Relaxed structures from a DFT study of Al(CH3)3I adsorbed on Mo(111)

They can include metastable forms and reference structures, such as a clean host or a free molecule. Learned potentials proposed many of the starting structures, and made any amorphous part.

A slab (AlC3H9IMo84), relaxed in rev-vdW-DF2 with the first 42 atoms held:
98
Lattice="11.7814 0 0 -5.8907 10.203 0 0 0 30" pbc="T T F"
Mo 9.257 0.486 6
Mo 1.683 1.943 6
Mo 5.891 3.401 6
Mo -1.683 4.859 6
Mo 2.525 6.316 6
Mo 6.732 7.774 6
Mo -0.841 9.231 6
Mo 6.732 0.972 6.909
Mo -0.841 2.429 6.909
Mo 3.366 3.887 6.909
Mo 7.574 5.344 6.909
Mo 0 6.802 6.909
Mo 4.208 8.26 6.909
Mo -3.366 9.717 6.909
Mo 0 0 7.818
Mo 4.208 1.458 7.818
Mo 8.415 2.915 7.818
Mo 0.842 4.373 7.818
Mo 5.049 5.83 7.818
Mo -2.525 7.288 7.818
Mo 1.683 8.745 7.818
Mo 9.257 0.486 8.727
Mo 1.683 1.943 8.727
Mo 5.891 3.401 8.727
Mo -1.683 4.859 8.727
Mo 2.525 6.316 8.727
Mo 6.732 7.774 8.727
Mo -0.841 9.231 8.727
Mo 6.732 0.972 9.636
Mo -0.841 2.429 9.636
Mo 3.366 3.887 9.636
Mo 7.574 5.344 9.636
Mo 0 6.802 9.636
Mo 4.208 8.26 9.636
Mo -3.366 9.717 9.636
Mo 0 0 10.545
Mo 4.208 1.458 10.545
Mo 8.415 2.915 10.545
Mo 0.842 4.373 10.545
Mo 5.049 5.83 10.545
Mo -2.525 7.288 10.545
Mo 1.683 8.745 10.545
Mo 9.256 0.488 11.468
Mo 1.683 1.948 11.468
Mo 5.888 3.401 11.463
Mo -1.68 4.857 11.47
Mo 2.525 6.313 11.471
Mo 6.732 7.773 11.466
Mo -0.843 9.231 11.464
Mo 6.734 0.97 12.394
Mo -0.837 2.419 12.368
Mo 3.354 3.882 12.398
Mo 7.57 5.335 12.392
Mo 0.005 6.798 12.395
Mo 4.207 8.26 12.396
Mo -3.373 9.715 12.394
Mo -0.005 0.008 13.268
Mo 4.204 1.454 13.293
Mo 8.418 2.913 13.294
Mo 0.82 4.362 13.311
Mo 5.039 5.831 13.286
Mo -2.524 7.292 13.294
Mo 1.678 8.743 13.278
Mo 9.266 0.486 14.236
Mo -1.702 4.849 14.24
Mo 1.656 1.927 14.267
Mo 5.876 3.4 14.273
Mo 2.49 6.312 14.281
Mo 6.728 7.783 14.257
Mo -0.823 9.223 14.27
Mo 6.74 0.971 15.018
Mo 3.337 3.881 15.022
Mo 7.568 5.346 15.016
Mo -0.004 6.8 15.037
Mo 4.206 8.268 15.013
Mo -3.374 9.721 15.018
Mo -0.85 2.385 15.071
Mo 4.206 1.455 15.735
Mo 5.031 5.815 15.725
Mo -2.521 7.288 15.735
Mo 8.326 2.943 15.777
Mo 0.84 4.395 15.777
Mo 1.689 8.751 15.808
Mo 5.917 10.139 15.854
H 8.368 0.018 17.218
H 6.082 8.776 17.486
I -1.408 2.916 17.85
H 2.991 8.542 17.854
H 1.033 0.139 17.96
C 2.688 9.579 18.119
C 6.082 9.651 18.204
H 1.812 9.572 18.784
Al 10.224 0.228 18.875
H 6.441 9.147 19.123
C 10.271 0.676 20.787
H -0.596 1.221 21.069
H 9.41 1.292 21.087
H 4.347 9.958 21.395

A slab (AlC3H9IMo84), relaxed in rev-vdW-DF2 with the first 42 atoms held:
98
Lattice="11.7814 0 0 -5.8907 10.203 0 0 0 30" pbc="T T F"
Mo 9.257 0.486 6
Mo 1.683 1.943 6
Mo 5.891 3.401 6
Mo -1.683 4.859 6
Mo 2.525 6.316 6
Mo 6.732 7.774 6
Mo -0.841 9.231 6
Mo 6.732 0.972 6.909
Mo -0.841 2.429 6.909
Mo 3.366 3.887 6.909
Mo 7.574 5.344 6.909
Mo 0 6.802 6.909
Mo 4.208 8.26 6.909
Mo -3.366 9.717 6.909
Mo 0 0 7.818
Mo 4.208 1.458 7.818
Mo 8.415 2.915 7.818
Mo 0.842 4.373 7.818
Mo 5.049 5.83 7.818
Mo -2.525 7.288 7.818
Mo 1.683 8.745 7.818
Mo 9.257 0.486 8.727
Mo 1.683 1.943 8.727
Mo 5.891 3.401 8.727
Mo -1.683 4.859 8.727
Mo 2.525 6.316 8.727
Mo 6.732 7.774 8.727
Mo -0.841 9.231 8.727
Mo 6.732 0.972 9.636
Mo -0.841 2.429 9.636
Mo 3.366 3.887 9.636
Mo 7.574 5.344 9.636
Mo 0 6.802 9.636
Mo 4.208 8.26 9.636
Mo -3.366 9.717 9.636
Mo 0 0 10.545
Mo 4.208 1.458 10.545
Mo 8.415 2.915 10.545
Mo 0.842 4.373 10.545
Mo 5.049 5.83 10.545
Mo -2.525 7.288 10.545
Mo 1.683 8.745 10.545
Mo 9.257 0.483 11.471
Mo 1.683 1.943 11.466
Mo 5.889 3.401 11.464
Mo -1.684 4.861 11.468
Mo 2.525 6.32 11.468
Mo 6.729 7.774 11.463
Mo -0.838 9.23 11.47
Mo 6.737 0.967 12.395
Mo -0.843 2.43 12.396
Mo 3.36 3.885 12.394
Mo 7.575 5.342 12.394
Mo 0.005 6.792 12.368
Mo 4.196 8.255 12.398
Mo -3.37 9.707 12.392
Mo 11.771 0 13.286
Mo 4.208 1.461 13.293
Mo 8.411 2.913 13.278
Mo 0.837 4.38 13.268
Mo 5.046 5.826 13.293
Mo -2.522 7.285 13.293
Mo 1.662 8.735 13.311
Mo -1.674 4.858 14.236
Mo -0.86 9.222 14.24
Mo 9.222 0.481 14.281
Mo 1.678 1.953 14.257
Mo 5.909 3.392 14.27
Mo 2.498 6.3 14.267
Mo 6.717 7.773 14.273
Mo 6.728 0.969 15.037
Mo -0.843 2.437 15.013
Mo 3.358 3.89 15.018
Mo 7.581 5.343 15.018
Mo 4.178 8.253 15.022
Mo -3.372 9.719 15.015
Mo -0.009 6.758 15.071
Mo 4.211 1.457 15.735
Mo 5.048 5.827 15.735
Mo 5.872 10.188 15.725
Mo 8.421 2.92 15.808
Mo -2.613 7.315 15.777
Mo 1.682 8.767 15.777
Mo 0.867 4.309 15.854
H 9.201 4.391 17.227
H 1.04 2.947 17.487
H 9.736 2.711 17.839
I -0.565 7.286 17.849
H 1.874 4.518 17.96
C 9.423 3.741 18.119
C 1.036 3.822 18.205
H 8.552 3.716 18.789
Al -0.715 4.596 18.876
H 1.398 3.321 19.124
C -0.667 5.05 20.787
H 0.246 5.598 21.066
H -1.53 5.665 21.086
H -0.698 4.131 21.397

A slab (AlC3H9IMo84), relaxed in rev-vdW-DF2 with the first 42 atoms held:
98
Lattice="11.7814 0 0 -5.8907 10.203 0 0 0 30" pbc="T T F"
Mo 9.257 0.486 6
Mo 1.683 1.943 6
Mo 5.891 3.401 6
Mo -1.683 4.859 6
Mo 2.525 6.316 6
Mo 6.732 7.774 6
Mo -0.841 9.231 6
Mo 6.732 0.972 6.909
Mo -0.841 2.429 6.909
Mo 3.366 3.887 6.909
Mo 7.574 5.344 6.909
Mo 0 6.802 6.909
Mo 4.208 8.26 6.909
Mo -3.366 9.717 6.909
Mo 0 0 7.818
Mo 4.208 1.458 7.818
Mo 8.415 2.915 7.818
Mo 0.842 4.373 7.818
Mo 5.049 5.83 7.818
Mo -2.525 7.288 7.818
Mo 1.683 8.745 7.818
Mo 9.257 0.486 8.727
Mo 1.683 1.943 8.727
Mo 5.891 3.401 8.727
Mo -1.683 4.859 8.727
Mo 2.525 6.316 8.727
Mo 6.732 7.774 8.727
Mo -0.841 9.231 8.727
Mo 6.732 0.972 9.636
Mo -0.841 2.429 9.636
Mo 3.366 3.887 9.636
Mo 7.574 5.344 9.636
Mo 0 6.802 9.636
Mo 4.208 8.26 9.636
Mo -3.366 9.717 9.636
Mo 0 0 10.545
Mo 4.208 1.458 10.545
Mo 8.415 2.915 10.545
Mo 0.842 4.373 10.545
Mo 5.049 5.83 10.545
Mo -2.525 7.288 10.545
Mo 1.683 8.745 10.545
Mo 9.258 0.484 11.465
Mo 1.686 1.94 11.47
Mo 5.888 3.402 11.467
Mo -1.687 4.86 11.46
Mo 2.529 6.318 11.47
Mo 6.733 7.775 11.466
Mo -0.843 9.231 11.467
Mo 6.728 0.962 12.392
Mo -0.839 2.428 12.394
Mo 3.354 3.883 12.379
Mo 7.568 5.346 12.389
Mo 0 6.793 12.394
Mo 4.207 8.25 12.403
Mo -3.366 9.718 12.403
Mo 4.197 1.465 13.297
Mo 8.418 2.911 13.286
Mo 0.845 4.369 13.256
Mo 5.037 5.824 13.299
Mo -2.529 7.29 13.29
Mo 1.677 8.744 13.295
Mo 5.885 10.2 13.297
Mo 5.886 3.396 14.209
Mo 9.246 0.48 14.28
Mo 1.674 1.957 14.278
Mo -1.675 4.857 14.263
Mo 2.512 6.297 14.271
Mo 6.71 7.77 14.284
Mo -0.862 9.241 14.286
Mo 6.722 0.98 15.016
Mo -0.841 2.435 15.022
Mo 7.566 5.333 15.007
Mo -0.003 6.788 15.018
Mo 4.194 8.239 15.032
Mo -3.374 9.729 15.03
Mo 3.334 3.889 15.073
Mo 8.421 2.909 15.735
Mo -2.543 7.287 15.734
Mo 1.662 8.747 15.739
Mo 5.875 10.189 15.743
Mo 4.229 1.436 15.785
Mo 0.728 4.386 15.83
Mo 5.082 5.833 15.784
H 1.599 5.228 17.645
H 1.238 3.374 17.742
I 4.539 3.664 17.759
C 1.137 4.382 18.215
H 0.093 4.6 18.489
H 3.287 6.697 19.606
Al 2.457 4.249 19.737
H 2.256 1.696 20.124
C 3.113 5.972 20.418
C 2.432 2.576 20.764
H 4.054 5.872 20.981
H 2.378 6.427 21.103
H 3.372 2.408 21.311
H 1.624 2.594 21.516

A slab (AlC3H9IMo84), relaxed in rev-vdW-DF2 with the first 42 atoms held:
98
Lattice="11.7814 0 0 -5.8907 10.203 0 0 0 30" pbc="T T F"
Mo 9.257 0.486 6
Mo 1.683 1.943 6
Mo 5.891 3.401 6
Mo -1.683 4.859 6
Mo 2.525 6.316 6
Mo 6.732 7.774 6
Mo -0.841 9.231 6
Mo 6.732 0.972 6.909
Mo -0.841 2.429 6.909
Mo 3.366 3.887 6.909
Mo 7.574 5.344 6.909
Mo 0 6.802 6.909
Mo 4.208 8.26 6.909
Mo -3.366 9.717 6.909
Mo 0 0 7.818
Mo 4.208 1.458 7.818
Mo 8.415 2.915 7.818
Mo 0.842 4.373 7.818
Mo 5.049 5.83 7.818
Mo -2.525 7.288 7.818
Mo 1.683 8.745 7.818
Mo 9.257 0.486 8.727
Mo 1.683 1.943 8.727
Mo 5.891 3.401 8.727
Mo -1.683 4.859 8.727
Mo 2.525 6.316 8.727
Mo 6.732 7.774 8.727
Mo -0.841 9.231 8.727
Mo 6.732 0.972 9.636
Mo -0.841 2.429 9.636
Mo 3.366 3.887 9.636
Mo 7.574 5.344 9.636
Mo 0 6.802 9.636
Mo 4.208 8.26 9.636
Mo -3.366 9.717 9.636
Mo 0 0 10.545
Mo 4.208 1.458 10.545
Mo 8.415 2.915 10.545
Mo 0.842 4.373 10.545
Mo 5.049 5.83 10.545
Mo -2.525 7.288 10.545
Mo 1.683 8.745 10.545
Mo 9.26 0.487 11.465
Mo 1.684 1.943 11.467
Mo 5.892 3.403 11.466
Mo -1.689 4.863 11.469
Mo 2.524 6.318 11.466
Mo 6.736 7.774 11.467
Mo -0.844 9.227 11.469
Mo 6.734 0.965 12.391
Mo -0.837 2.431 12.393
Mo 3.361 3.887 12.395
Mo 7.572 5.347 12.402
Mo -0.004 6.79 12.368
Mo 4.204 8.254 12.394
Mo -3.367 9.707 12.396
Mo 4.205 1.464 13.29
Mo 8.41 2.921 13.294
Mo 0.832 4.38 13.264
Mo 5.048 5.831 13.28
Mo -2.516 7.279 13.313
Mo 1.671 8.735 13.291
Mo 5.887 10.2 13.288
Mo 2.506 6.307 14.234
Mo -0.846 9.228 14.241
Mo 9.244 0.484 14.268
Mo 1.669 1.949 14.258
Mo 5.892 3.418 14.274
Mo -1.658 4.858 14.268
Mo 6.736 7.75 14.283
Mo 6.723 0.965 15.014
Mo -0.841 2.436 15.018
Mo 3.345 3.893 15.013
Mo 7.567 5.346 15.043
Mo 4.193 8.251 15.012
Mo -3.366 9.715 15.021
Mo 0.017 6.765 15.073
Mo 4.2 1.457 15.728
Mo 8.415 2.906 15.734
Mo 5.871 10.186 15.729
Mo 5.024 5.84 15.809
Mo -2.564 7.295 15.78
Mo 1.705 8.811 15.773
Mo 0.848 4.3 15.856
H 3.471 6.497 17.213
H 1.495 3.119 17.527
H 4.085 4.847 17.83
I 0.09 7.541 17.85
H -0.129 3.895 17.902
C 3.696 5.852 18.107
C 0.948 3.84 18.203
H 4.396 6.372 18.778
Al 1.875 5.519 18.869
H 0.9 3.248 19.137
C 1.577 5.844 20.782
H 0.523 5.716 21.074
H 1.884 6.859 21.08
H 2.173 5.138 21.386

A slab (AlC3H9IMo84), relaxed in rev-vdW-DF2 with the first 42 atoms held:
98
Lattice="11.7814 0 0 -5.8907 10.203 0 0 0 30" pbc="T T F"
Mo 9.257 0.486 6
Mo 1.683 1.943 6
Mo 5.891 3.401 6
Mo -1.683 4.859 6
Mo 2.525 6.316 6
Mo 6.732 7.774 6
Mo -0.841 9.231 6
Mo 6.732 0.972 6.909
Mo -0.841 2.429 6.909
Mo 3.366 3.887 6.909
Mo 7.574 5.344 6.909
Mo 0 6.802 6.909
Mo 4.208 8.26 6.909
Mo -3.366 9.717 6.909
Mo 0 0 7.818
Mo 4.208 1.458 7.818
Mo 8.415 2.915 7.818
Mo 0.842 4.373 7.818
Mo 5.049 5.83 7.818
Mo -2.525 7.288 7.818
Mo 1.683 8.745 7.818
Mo 9.257 0.486 8.727
Mo 1.683 1.943 8.727
Mo 5.891 3.401 8.727
Mo -1.683 4.859 8.727
Mo 2.525 6.316 8.727
Mo 6.732 7.774 8.727
Mo -0.841 9.231 8.727
Mo 6.732 0.972 9.636
Mo -0.841 2.429 9.636
Mo 3.366 3.887 9.636
Mo 7.574 5.344 9.636
Mo 0 6.802 9.636
Mo 4.208 8.26 9.636
Mo -3.366 9.717 9.636
Mo 0 0 10.545
Mo 4.208 1.458 10.545
Mo 8.415 2.915 10.545
Mo 0.842 4.373 10.545
Mo 5.049 5.83 10.545
Mo -2.525 7.288 10.545
Mo 1.683 8.745 10.545
Mo 9.259 0.487 11.463
Mo 1.681 1.947 11.47
Mo 5.892 3.401 11.465
Mo -1.679 4.856 11.469
Mo 2.521 6.314 11.468
Mo 6.73 7.774 11.465
Mo -0.838 9.23 11.468
Mo 6.73 0.963 12.394
Mo -0.839 2.434 12.399
Mo 3.363 3.877 12.396
Mo 7.578 5.343 12.396
Mo -0.011 6.794 12.368
Mo 4.203 8.26 12.39
Mo -3.363 9.71 12.397
Mo 0.002 0.003 13.288
Mo 4.202 1.458 13.277
Mo 8.408 2.915 13.292
Mo 0.836 4.389 13.31
Mo 5.046 5.822 13.293
Mo -2.521 7.282 13.268
Mo 1.674 8.737 13.292
Mo 2.52 6.325 14.242
Mo -0.851 9.211 14.234
Mo 9.256 0.49 14.271
Mo 1.687 1.964 14.283
Mo 5.865 3.382 14.271
Mo -1.69 4.88 14.273
Mo 6.736 7.764 14.256
Mo 6.721 0.956 15.017
Mo -0.841 2.445 15.024
Mo 3.361 3.881 15.037
Mo 7.571 5.34 15.019
Mo 4.206 8.253 15.013
Mo -3.363 9.702 15.011
Mo -0.038 6.819 15.074
Mo 11.767 0.008 15.726
Mo 8.402 2.904 15.733
Mo 5.038 5.814 15.737
Mo 4.199 1.434 15.804
Mo 0.847 4.346 15.776
Mo 1.74 8.796 15.775
Mo -2.604 7.283 15.855
H 5.069 0.018 17.23
H -3.88 7.806 17.483
H 3.346 0.404 17.832
H -2.928 6.302 17.946
I 0.675 7.051 17.859
C 4.393 0.156 18.118
C -3.12 7.373 18.2
H 4.808 0.925 18.787
Al -1.584 8.511 18.881
H -3.738 7.295 19.115
C -1.232 8.253 20.796
H -1.212 7.19 21.082
H -0.274 8.699 21.104
H -2.022 8.738 21.395
